Relaxed structures: amorphous Al63Hf30Ti7 oxide

A learned potential made each cell by melting and quenching, and DFT then relaxed it at 0 K.

A cell of the glass, with its volume free (Al24Hf11O64Ti3), relaxed in r2SCAN+rVV10:
102
Lattice="10.4284 0 0 0 10.4284 0 0 0 10.4284" pbc="T T T"
O 7.096 8.705 0.01
O 10.234 8.615 0.167
Ti 5.32 7.518 0.277
O 3.91 6.305 0.392
O 2.05 3.512 0.732
O 0.841 1.205 0.75
O 5.118 3.94 0.935
Al 9.806 6.994 0.875
O 2.031 9.119 0.914
Hf 7.46 0.073 0.967
O 0.749 5.851 0.963
O 8.018 4.863 1.296
O 4.825 9.143 1.328
Al 8.93 3.34 1.393
Al 0.413 10.014 1.367
O 6.126 6.613 1.683
O 7.782 2.077 1.761
Al 1.377 2.407 1.895
O 9.157 10.157 2.046
Hf 4.578 5.242 2.303
O 0.004 3.367 2.538
O 8.987 7.143 2.456
Al 2.427 8.28 2.453
O 6.306 0.313 2.743
O 3.145 6.69 2.71
Hf 1.395 5.526 2.854
O 0.898 7.572 2.996
Hf 7.571 5.87 3.069
Al 5.135 9.456 3.086
O 2.428 1.825 3.167
O 2.959 4.277 3.232
O 0.882 10.246 3.204
O 5.377 3.226 3.415
O 3.39 9.358 3.47
Al 9.622 0.031 3.747
Hf 7.049 1.982 3.68
O 8.116 4.009 3.776
Al 3.722 2.766 3.933
O 5.746 5.599 3.996
Al 2.455 0.289 4.088
O 6.048 8.38 4.071
O 9.059 1.656 4.213
O 10.412 5.381 4.211
Al 9.937 7.469 4.166
Al 9.783 3.504 4.278
O 4.23 1.075 4.637
O 8.945 9.042 4.55
O 8.303 6.673 4.965
Al 5.625 4.255 5.135
O 6.891 0.382 5.431
O 6.636 2.823 5.619
O 4.072 3.433 5.562
O 0.658 7.873 5.562
Hf 7.2 8.508 5.609
O 1.818 0.279 5.71
O 0.319 3.132 5.756
Ti 5.214 1.378 6.17
O 9.991 0.326 6.377
Al 0.924 1.615 6.545
Al 8.743 5.881 6.515
Al 0.813 9.386 6.52
Al 8.258 0.596 6.623
O 6.091 5.01 6.719
O 5.373 7.862 6.851
O 3.05 5.388 6.954
O 10.411 5.711 6.962
O 8.572 4.223 7.074
Hf 1.666 6.717 7.055
O 4.738 0.085 7.214
O 2.48 8.635 7.242
Al 3.549 3.683 7.272
O 2.398 2.314 7.375
Al 6.977 3.432 7.416
Al 10.349 3.93 7.423
O 7.808 7.066 7.411
O 7.817 9.499 7.371
Al 6.106 6.491 7.622
Al 4.184 8.932 7.581
O 5.207 2.683 7.68
O 7.838 1.842 7.772
O 0.055 8.594 8.047
O 0.032 2.131 8.101
O 1.071 4.247 8.754
O 1.598 0.099 8.902
Hf 8.613 8.566 8.994
Al 9.026 1.803 9.103
O 3.547 3.837 9.109
O 1.837 6.955 9.074
O 6.885 3.897 9.213
Hf 1.811 2.191 9.41
O 6.131 6.394 9.367
O 4.237 8.844 9.356
Ti 1.502 8.852 9.405
O 8.747 0.196 9.754
Hf 5.187 2.774 9.836
O 8.784 6.582 9.894
Hf 2.259 5.217 10.011
O 3.56 1.363 10.146
Al 7.483 5.339 10.077
O 9.374 3.071 10.2
O 5.943 0.886 10.284
Al 4.451 10.293 10.383

A cell of the glass, with its volume free (Al24Hf12O64Ti2), relaxed in r2SCAN+rVV10:
102
Lattice="10.6876 0 0 0 10.6876 0 0 0 10.6876" pbc="T T T"
Al 4.255 1.07 0.104
O 2.956 10.536 0.307
O 8.549 9.031 0.414
Al 1.225 6.336 0.482
Al 0.361 3.111 0.845
O 4.697 5.512 0.798
O 0.361 9.985 1.072
O 7.257 4.217 1.209
O 1.547 1.847 1.279
O 9.394 3.086 1.305
O 0.907 4.681 1.335
Al 6.455 5.771 1.277
O 3.862 8.484 1.281
O 6.685 10.417 1.492
Ti 2.179 9.316 1.675
O 4.513 1.536 1.784
Al 7.449 8.835 1.809
O 6.342 7.468 1.933
O 2.279 6.5 1.969
Al 2.798 1.606 2.498
Al 8.301 3.585 2.64
Hf 4.156 6.896 2.618
Al 10.292 9.768 2.66
Al 6.005 0.948 2.759
O 7.559 1.896 2.873
Al 1.81 4.919 2.874
O 8.777 8.848 3.048
O 5.652 5.397 3.085
O 1.009 8.725 3.106
O 2.565 10.623 3.07
O 2.755 3.238 3.171
O 8.245 5.21 3.49
O 10.166 0.49 3.569
Al 8.886 1.502 4.045
O 3.136 5.491 4.05
O 3.713 8.251 4.06
O 5.664 10.418 4.069
O 5.433 2.148 4.247
Hf 4.507 3.906 4.166
O 0.617 4.84 4.183
O 9.259 3.18 4.266
Al 2.107 9.252 4.439
Al 6.866 5.733 4.482
Al 8.696 8.128 4.625
Al 9.541 4.891 4.877
O 7.124 7.411 4.988
O 9.74 6.786 5.11
Al 4.631 9.391 5.068
O 8.059 0.747 5.404
O 5.55 5.035 5.495
O 3.082 10.093 5.682
Hf 6.086 0.941 5.84
Hf 1.828 4.545 5.797
O 1.129 8.573 5.771
O 3.561 3.447 5.899
O 7.965 5.266 6.104
O 8.794 8.794 6.296
O 5.61 9.647 6.491
O 10.518 4.754 6.59
O 0.35 0.341 6.697
Al 7.939 7.099 6.727
O 2.041 6.161 6.776
Hf 0.264 7.056 6.778
O 6.404 2.737 6.878
Hf 9.147 0.024 7.027
O 4.463 1.057 7.294
Hf 6.378 4.693 7.311
Hf 1.8 9.839 7.368
O 1.667 3.14 7.457
O 9.115 2.158 7.61
O 6.494 6.733 7.711
O 7.093 0.5 7.845
Hf 3.61 2.722 7.821
O 9.163 6.837 8.059
Hf 10.476 3.404 8.202
Al 5.234 10.257 8.19
Al 7.44 2.205 8.321
O 0.707 8.332 8.253
O 4.535 4.451 8.435
O 3.587 9.516 8.556
O 9.145 10.079 8.94
O 7.196 3.867 9.006
O 6.31 9.09 9.206
O 1.104 10.571 9.224
Al 6.202 7.398 9.284
O 4.434 7.241 9.561
O 3.189 2.065 9.737
O 9.504 4.5 9.674
Al 8.994 6.202 9.705
O 5.509 0.623 9.757
Ti 3.884 5.506 9.846
O 0.479 2.486 9.864
O 2.152 5.531 9.861
Hf 10.525 9.028 10.026
O 7.971 1.785 10.052
Al 3.433 8.707 10.132
Hf 7.455 10.524 10.138
Al 1.661 1.154 10.275
O 7.291 6.438 10.334
Al 8.21 3.466 10.588
O 10.294 6.954 10.635
O 1.793 8.158 10.672

A cell of the glass, with its volume free (Al24Hf11O64Ti3), relaxed in r2SCAN+rVV10:
102
Lattice="10.447 0 0 0 10.447 0 0 0 10.447" pbc="T T T"
O 10.111 5.725 0.144
Al 3.018 1.674 0.226
Hf 6.697 8.771 0.177
O 0.504 9.282 0.225
O 3.27 3.554 0.28
Al 7.752 3.973 0.771
Al 2.126 9.32 0.889
Al 6.149 1.052 0.959
O 5.91 4.135 0.988
Al 1.019 6.56 0.993
O 5.099 7.653 1.095
O 4.537 1.565 1.209
O 7.441 2.156 1.174
O 9.482 3.282 1.174
Al 9.543 9.189 1.33
O 2.381 0.476 1.538
O 1.429 4.956 1.658
O 7.965 8.182 1.815
Al 3.007 4.304 1.903
O 6.41 10.066 1.914
O 2.304 7.865 1.99
O 7.733 5.222 2.109
O 10.352 7.594 2.098
Al 8.887 1.922 2.25
O 4.179 5.517 2.301
O 9.071 0.102 2.47
Al 5.926 5.119 2.544
Al 3.696 0.934 2.665
O 2.782 2.831 2.899
Hf 8.671 6.689 3.142
Hf 4.2 7.591 3.111
Al 7.613 9.6 3.14
O 4.026 9.666 3.217
Al 1.215 7.467 3.53
O 10.215 2.382 3.571
O 6.08 6.709 3.632
O 4.832 1.455 3.925
O 7.705 2.15 3.878
O 0.029 6.244 4.082
Ti 1.506 2.597 4.185
O 5.903 4.26 4.202
O 2.7 6.605 4.16
O 8.51 8.448 4.233
Al 6.074 2.538 4.487
O 1.146 8.9 4.477
O 6.721 9.983 4.784
O 2.063 1.049 4.85
Al 9.069 2.28 4.936
O 8.237 5.625 4.869
Hf 4.782 10.179 5.122
Al 6.496 5.758 5.208
O 4.265 8.237 5.2
O 1.217 3.956 5.424
Hf 10.064 5.361 5.837
O 9.618 0.958 5.905
Hf 0.77 10.111 5.878
Ti 7.989 8.917 6.024
Hf 3.336 6.635 6.092
O 5.721 2.136 6.211
O 9.227 3.451 6.238
O 5.2 6.127 6.403
O 7.204 7.406 6.483
O 1.324 6.265 6.627
O 9.739 8.807 6.643
O 3.574 4.208 6.74
Al 5.167 3.591 7.134
Al 1.928 3.806 7.132
O 6.712 4.51 7.1
O 4.757 10.161 7.177
O 1.224 2.208 7.331
O 1.953 9.938 7.474
Al 9.741 1.989 7.556
O 8.978 5.633 7.575
O 7.639 9.888 7.652
O 7.905 2.107 7.913
O 3.115 7.575 7.925
Hf 6.291 0.955 8.014
Al 8.223 3.933 7.967
Hf 6.5 6.383 8.155
Al 3.489 9.552 8.339
O 10.266 0.515 8.435
Al 1.59 6.565 8.439
Al 1.553 1.01 8.584
O 1.508 4.726 8.596
O 5.298 2.836 8.763
O 9.748 3.345 8.806
O 0.068 7.425 8.778
Hf 9.503 9.179 8.757
O 5.499 8.017 9.01
O 3.251 0.838 9.107
Al 9.185 6.223 9.235
O 4.875 5.577 9.267
O 7.923 7.484 9.324
O 7.724 4.844 9.55
O 6.072 0.184 9.861
Ti 4.074 7.222 10.029
O 1.316 1.969 10.127
Al 4.863 3.98 10.055
O 3.315 8.998 10.06
O 2.275 6.624 10.152
Hf 0.531 3.79 10.33
O 8.497 9.736 10.395

A cell of the glass, with its volume free (Al24Hf11O64Ti3), relaxed in r2SCAN+rVV10:
102
Lattice="10.5052 0 0 0 10.5052 0 0 0 10.5052" pbc="T T T"
Al 1.314 6.316 0.123
Al 9.122 5.748 0.191
O 6.335 9.809 0.394
Hf 0.385 9.148 0.495
O 7.018 1.894 0.721
Hf 4.235 6.804 0.731
Ti 2.923 1.218 0.786
O 4.441 2.46 0.834
O 4.761 4.86 0.755
O 10.266 7.195 0.776
O 9.454 10.495 1.175
Al 7.647 0.344 1.287
O 9.852 2.862 1.253
O 2.388 6.284 1.559
O 6.084 7.214 1.637
O 3.966 8.703 1.637
O 1.331 1.407 1.762
Hf 7.942 3.393 1.783
O 8.497 5.427 1.842
Al 5.771 8.977 1.929
Al 4.667 3.809 2.208
Al 10.111 1.432 2.297
O 1.131 9.079 2.385
O 3.386 0.655 2.613
O 6.958 10.039 2.721
O 8.363 1.552 2.79
O 3.065 3.472 2.911
O 6.217 3.498 3.048
O 4.572 5.542 3.227
Al 2.254 1.947 3.323
O 0.54 4.867 3.253
Al 5.897 6.693 3.34
Hf 2.473 5.502 3.457
Hf 3.094 9.094 3.469
Hf 9.33 5.97 3.552
O 0.451 2.2 3.836
O 5.241 8.306 3.765
Al 0.175 9.095 3.873
Al 7.88 0.288 4.071
O 8.623 3.885 4.06
O 9.677 0.016 4.242
O 7.41 6.486 4.225
O 2.47 7.334 4.177
O 9.548 7.844 4.216
Al 10.411 3.768 4.652
O 1.504 9.808 4.798
O 4.16 10.019 4.99
Hf 6.799 3.455 5.069
O 7.44 9.412 5.142
O 7.109 1.44 5.239
O 2.49 1.755 5.154
O 2.363 4.582 5.37
O 10.056 5.396 5.428
Al 5.683 9.107 5.382
O 4.793 2.799 5.549
Al 7.942 7.761 5.46
Hf 0.514 0.872 5.63
Ti 4.416 1.022 5.986
O 0.074 2.85 6.206
Al 3.09 3.134 6.207
O 6.138 7.612 6.182
O 6.347 4.925 6.355
O 5.724 10.457 6.809
Al 2.395 5.545 6.852
O 8.982 7.458 6.889
Al 5.433 6.289 7.032
O 3.701 6.697 7.017
O 9.132 0.755 7.083
Al 7.305 1.022 7.113
Al 9.993 6.001 7.053
O 7.639 2.848 7.203
O 3.457 1.583 7.411
O 1.136 0.38 7.533
Al 9.421 2.908 7.532
O 1.116 6.456 7.552
O 3.016 4.106 7.693
O 9.222 4.634 7.849
O 3.409 9.366 7.92
O 7.102 8.791 8.307
Al 2.662 0.368 8.528
Al 10.169 0.428 8.513
Ti 2.956 7.714 8.529
Al 8.61 8.09 8.543
Hf 7.172 4.552 8.565
O 5.674 5.821 8.693
O 6.702 0.9 8.82
O 10.122 2.173 9.042
O 5.558 3.253 9.044
Hf 5.564 9.643 8.952
O 9.737 9.352 9.186
O 8.424 6.576 9.343
Hf 3.79 4.006 9.631
O 4.481 7.949 9.589
O 4.141 0.677 9.735
O 2.928 5.88 9.674
O 1.676 7.959 9.849
Al 5.714 1.794 10.044
O 1.699 0.105 10.084
O 2.163 2.86 10.237
O 7.972 4.213 10.347
O 0.241 4.931 10.292
Al 0.382 3.164 10.36

A cell of the glass, with its volume free (Al24Hf12O64Ti2), relaxed in r2SCAN+rVV10:
102
Lattice="10.5482 0 0 0 10.5482 0 0 0 10.5482" pbc="T T T"
Al 9.154 0.511 0.039
O 4.611 4.581 0.064
O 9.664 9.382 0.268
O 5.251 1.937 0.466
O 7.379 5.121 0.472
Al 6.927 6.752 0.646
Al 1.577 0.208 0.696
Al 8.181 3.57 0.831
O 2.829 7.281 0.82
O 10.35 7.041 0.93
O 8.109 1.604 0.98
O 4.393 9.554 0.992
O 2.624 3.656 1.285
O 5.346 6.929 1.367
Al 4.739 0.63 1.482
O 9.715 4.173 1.615
Hf 3.73 5.498 1.627
Al 9.334 8.354 1.649
O 7.638 7.953 1.685
Al 0.154 5.654 2.022
O 1.692 9.425 1.987
O 0.889 1.083 2.238
O 6.216 0.114 2.383
Hf 5.719 8.613 2.433
O 7.331 3.411 2.483
Al 2.303 7.831 2.542
O 3.542 1.249 2.579
Ti 1.981 2.524 2.577
O 1.824 5.994 2.567
Al 7.199 1.573 2.734
O 4.791 4.735 2.996
O 9.8 8.993 3.204
O 3.886 8.09 3.395
Al 0.757 10.068 3.379
O 9.759 5.96 3.512
O 0.545 3.341 3.677
Hf 9.067 3.848 3.706
O 8.615 1.727 3.81
Al 5.92 3.878 3.945
O 5.798 2.083 4.048
O 1.326 8.21 4.116
Al 4.081 1.468 4.292
O 2.782 2.703 4.292
O 6.226 8.149 4.301
Al 10.2 7.422 4.444
O 7.427 4.599 4.694
O 4.462 10.344 4.811
O 1.085 0.493 4.857
Al 4.598 8.543 5.101
O 7.444 10.367 5.359
Al 8.595 1.221 5.504
Hf 1.143 2.513 5.467
O 5.106 4.398 5.605
O 9.02 7.919 5.621
Al 2.016 7.753 5.688
Al 7.291 8.566 5.692
O 9.644 2.903 5.782
O 0.729 6.581 5.877
Al 6.534 5.3 6.059
O 3.671 7.245 6.055
Hf 5.773 0.603 6.249
O 4.204 1.921 6.192
O 9.722 0.248 6.425
O 6.99 6.878 6.538
O 1.948 4.073 6.577
O 5.646 9.038 6.584
O 2.136 9.176 6.586
O 7.487 2.016 6.75
Al 0.912 10.345 6.672
O 9.245 5.217 6.788
Hf 3.962 3.671 7.158
Al 8.685 6.989 7.163
O 1.419 1.402 7.303
Ti 8.617 3.492 7.462
O 7.068 4.491 7.527
Hf 0.614 5.409 7.514
O 8.001 8.755 7.732
Al 3.618 6.961 7.854
Al 9.101 10.087 7.875
O 4.6 5.509 7.991
O 5.598 0.335 8.196
O 0.116 9.45 8.237
O 10.342 3.613 8.459
O 1.919 6.74 8.469
O 9.871 6.838 8.511
O 5.184 2.956 8.707
Hf 6.177 8.855 8.69
O 8.553 0.788 8.947
O 2.718 3.541 8.981
O 4.25 8.184 8.951
Hf 1.227 2.248 9.052
Hf 6.155 4.82 9.32
Hf 6.587 1.449 9.515
O 7.727 3.248 9.549
O 6.649 6.953 9.46
Hf 0.505 8.063 9.633
O 1.968 9.439 10.02
O 6.745 9.995 10.186
O 0.225 1.122 10.362
Al 3.802 2.957 10.356
Al 3.443 8.608 10.449
O 2.693 1.442 10.453

A cell of the glass, with its volume free (Al24Hf11O64Ti3), relaxed in r2SCAN+rVV10:
102
Lattice="10.5477 0 0 0 10.5477 0 0 0 10.5477" pbc="T T T"
Al 3.704 2.824 0.04
O 4.553 4.436 0.004
Hf 8.298 4.704 0.025
O 9.46 0.395 0.167
O 10.247 4.413 0.374
O 10.065 8.493 0.543
O 2.091 3.6 0.619
O 4.582 9.304 0.876
Al 3.137 10.276 0.914
O 3.727 1.366 1.157
O 6.993 0.479 1.539
Al 5.372 4.545 1.561
Hf 8.613 9.6 1.581
O 7.148 4.371 1.658
Hf 5.554 7.747 1.661
Hf 0.746 4.046 2.148
O 7.535 7.919 2.095
O 4.804 6.012 2.378
O 2.483 10.143 2.5
O 4.458 3.416 2.565
O 9.567 2.854 2.658
O 9.793 5.34 2.943
O 10.16 10.312 2.949
O 1.421 2.258 3.098
O 2.045 5.152 3.146
O 0.83 7.854 3.135
Al 6.775 0.732 3.238
Hf 3.333 1.533 3.28
Al 10.385 1.471 3.36
O 5.468 8.5 3.509
Hf 8.194 4.113 3.666
Al 10.178 6.796 3.843
O 7.789 9.942 3.758
O 7.274 2.249 3.932
O 7.458 6.033 3.918
Al 7.35 8.016 3.901
Ti 1.705 9.175 3.902
O 5.205 0.931 3.996
Hf 3.797 4.901 3.958
O 9.059 8.011 4.465
O 2.878 7.887 4.682
O 2.764 0.256 4.822
Al 9.399 9.838 4.794
O 3.761 3.003 4.867
O 9.875 1.168 5.019
O 6.187 4.153 5.001
Al 4.723 8.059 5.035
Ti 5.709 2.4 5.2
O 4.797 6.294 5.16
Al 6.493 5.898 5.393
O 0.269 6.208 5.415
O 9.306 3.873 5.533
O 0.514 9.332 5.481
O 6.633 7.831 5.556
Al 1.957 6.654 5.656
O 2.727 5.098 5.773
Al 10.167 2.42 6.258
Al 3.536 0.146 6.397
O 4.468 9.139 6.443
O 8.394 9.665 6.408
O 6.9 1.959 6.605
O 7.762 5.906 6.629
O 4.392 1.647 6.746
Ti 9.551 5.487 6.734
O 1.263 2.696 6.837
Al 7.961 7.893 6.793
Hf 3.138 3.427 6.928
Al 7.92 0.602 7.145
O 1.909 7.588 7.179
Al 0.97 9.12 7.174
O 2.126 10.481 7.499
O 9.348 1.525 7.554
O 9.526 7.313 7.583
O 4.938 4.131 7.824
Al 4.973 8.473 8.023
O 6.704 7.989 8.108
O 9.999 4.579 8.182
O 2.43 4.86 8.317
Hf 6.453 2.874 8.479
Al 2.424 6.585 8.542
O 4.186 6.916 8.561
O 0.093 9.21 8.704
O 7.364 0.714 8.827
Al 1.838 1.065 8.823
O 2.883 2.45 8.995
O 4.738 9.901 8.952
O 6.869 4.801 9.094
Al 5.169 5.44 9.188
Al 9.193 1.522 9.367
O 0.405 1.96 9.389
Hf 1.023 3.925 9.419
Al 10.155 7.484 9.405
O 1.102 6.605 9.646
O 8.192 2.894 9.734
Al 7.236 7.558 9.715
O 5.368 2.086 9.917
O 8.675 6.628 9.975
O 1.897 10.442 10.248
Hf 5.964 0.139 10.271
Al 0.244 9.866 10.325
O 5.925 6.672 10.476
O 7.282 9.107 10.482
